Relaxed structures from a DFT study of interstitial H in amorphous Ga-Zn oxide (Ga:Zn = 5:1)

They can include metastable forms and reference structures, such as a clean host or a free molecule. Learned potentials proposed many of the starting structures, and made any amorphous part.

A periodic cell (Ga60HO102Zn12, charge -1), relaxed in HSE06:
175
Lattice="12.7669 0 0 0 12.7669 0 0 0 12.7669" pbc="T T T"
O 5.517 11.497 0.128
O 11.044 3.867 0.237
O 12.281 12.221 0.226
O 7.633 0.516 0.265
O 0.823 5.204 0.259
Ga 3.798 7.076 0.279
O 12.031 9.177 0.286
O 0.583 2.2 0.384
Ga 5.933 9.737 0.418
Ga 11.784 1.187 0.513
O 2.724 0.287 0.645
Ga 7.19 2.286 0.591
Ga 1.242 9.003 0.564
Ga 1.315 11.826 0.682
Zn 11.002 10.865 0.808
O 10.64 6.531 0.926
O 7.748 9.727 0.917
O 5.936 3.899 1.003
O 4.692 8.542 1.09
O 2.854 3.092 1.234
O 8.156 5.903 1.272
Zn 8.302 11.832 1.38
Zn 4.401 12.478 1.378
O 3.047 6.066 1.628
Ga 1.808 1.599 1.726
Ga 11.522 7.998 1.743
O 1.698 10.338 1.828
Ga 4.53 3.049 1.901
O 0.631 7.697 1.883
Ga 11.251 3.619 2.03
Ga 1.13 5.891 2.003
O 5.151 1.362 2.209
O 11.127 1.784 2.189
Ga 6.724 5.204 2.206
O 10.22 9.381 2.222
O 0.863 0.1 2.326
O 7.891 2.195 2.368
Ga 9.675 6.131 2.572
Ga 8.288 8.933 2.57
O 12.736 4.399 2.689
O 10.072 11.951 2.65
O 5.426 6.358 2.756
O 9.842 4.337 2.966
Ga 4.982 8.188 3.005
O 6.485 9.283 3.026
O 7.12 12.117 2.984
O 4.275 11.276 3.061
Ga 6.692 1.094 3.229
O 11.244 7.034 3.345
Ga 3.706 5.665 3.378
Ga 2.576 10.612 3.426
O 4.31 3.893 3.54
O 8.507 7.278 3.471
Ga 10.437 0.745 3.591
H 1.701 8.47 3.65
O 1.578 2.202 3.652
Ga 5.971 10.895 3.713
O 7.021 4.258 3.776
O 1.784 5.594 3.758
Ga 8.615 3.28 3.919
Ga 10.278 10.52 3.858
Ga 0.95 0.504 4.085
Ga 0.788 3.818 4.28
O 2.125 9.041 4.304
O 8.688 9.642 4.413
O 11.967 0.471 4.638
O 9.186 1.601 4.651
O 1.875 11.82 4.72
O 11.729 9.752 4.76
O 6.235 1.728 4.904
Ga 5.535 3.517 4.884
Ga 11.794 7.877 4.85
O 3.723 6.294 5.169
Zn 3.96 8.414 5.246
O 11.982 3.165 5.292
Ga 8.666 7.953 5.296
O 6.518 10.998 5.48
O 10.017 11.556 5.485
O 9.073 4.098 5.608
Ga 1.906 6.189 5.718
O 0.35 7.186 5.825
O 1.622 4.339 5.91
O 10.331 7.451 5.957
O 3.734 10.268 6.079
Ga 8.368 10.94 6.127
Ga 12.106 1.441 6.226
O 4.13 2.542 6.201
O 7.389 7.065 6.238
Ga 10.65 3.777 6.387
O 6.059 4.422 6.375
Ga 11.666 10.883 6.366
Ga 2.129 11.06 6.409
Zn 5.121 6.056 6.531
Zn 7.855 5.194 6.553
Zn 8.591 1.346 6.7
Ga 5.531 1.452 6.675
O 1.168 1.589 6.67
Ga 2.442 2.945 6.813
Ga 5.247 10.933 6.793
O 0.675 10.045 6.889
O 4.973 7.979 6.995
O 8.358 9.312 7.074
O 2.386 7.401 7.233
O 12.196 12.514 7.183
O 10.559 2.008 7.28
O 8.103 12.279 7.421
O 5.03 12.638 7.444
Ga 6.705 8.377 7.547
O 6.963 2.061 7.616
Ga 10.913 6.848 7.605
O 10.992 5.015 7.668
Ga 0.854 8.344 7.656
O 2.455 12.253 7.768
O 10.823 10.302 7.901
O 6.025 10.117 8.241
Ga 0.89 0.273 8.27
O 4.63 5.707 8.425
O 2.498 3.601 8.514
Zn 6.452 3.716 8.509
O 8.006 4.858 8.496
Ga 3.703 7.322 8.531
O 12.282 7.516 8.475
O 9.597 7.423 8.828
Ga 9.5 9.304 8.751
Ga 3.955 12.48 9.005
Ga 10.988 1.552 9.137
Ga 7.483 11.825 9.108
O 0.061 1.643 9.208
O 6.915 7.56 9.175
Ga 11.548 11.155 9.412
Zn 11.046 4.548 9.508
Ga 8.249 6.324 9.49
Ga 3.571 4.692 9.555
O 1.477 8.794 9.562
O 0.529 11.627 9.592
O 3.443 1.202 9.793
Zn 1.114 3.171 9.759
O 8.356 10.319 9.771
O 3.489 10.886 9.839
O 10.544 12.665 9.817
O 10.093 2.898 9.928
O 2.552 6.216 9.853
O 4.43 8.302 9.903
Ga 5.156 10.031 9.971
O 5.761 11.903 10.045
O 5.217 3.757 10.163
O 10.913 9.707 10.309
Ga 1.769 10.445 10.302
O 7.885 0.274 10.478
O 12.628 4.33 10.592
Ga 1.391 7.301 10.685
Ga 5.91 7.441 10.77
Ga 4.244 2.297 10.939
O 2.756 3.489 11.179
O 10.073 5.303 11.203
O 7.503 6.199 11.223
O 12.427 7.028 11.342
Ga 9.445 0.056 11.395
O 6.253 9.228 11.403
Ga 11.24 8.408 11.483
Ga 6.356 0.015 11.697
Ga 9.76 3.269 11.728
Zn 6.314 4.62 11.743
Zn 8.496 9.751 11.679
O 9.466 8.073 11.848
O 4.996 6.28 11.912
O 5.481 1.63 12.091
O 7.971 3.409 12.139
Ga 11.938 5.29 12.054
O 1.538 10.476 12.106
O 10.305 1.459 12.21
O 2.268 7.833 12.289
Ga 9.04 6.361 12.423
O 9.468 11.338 12.475
Ga 1.674 3.65 12.643
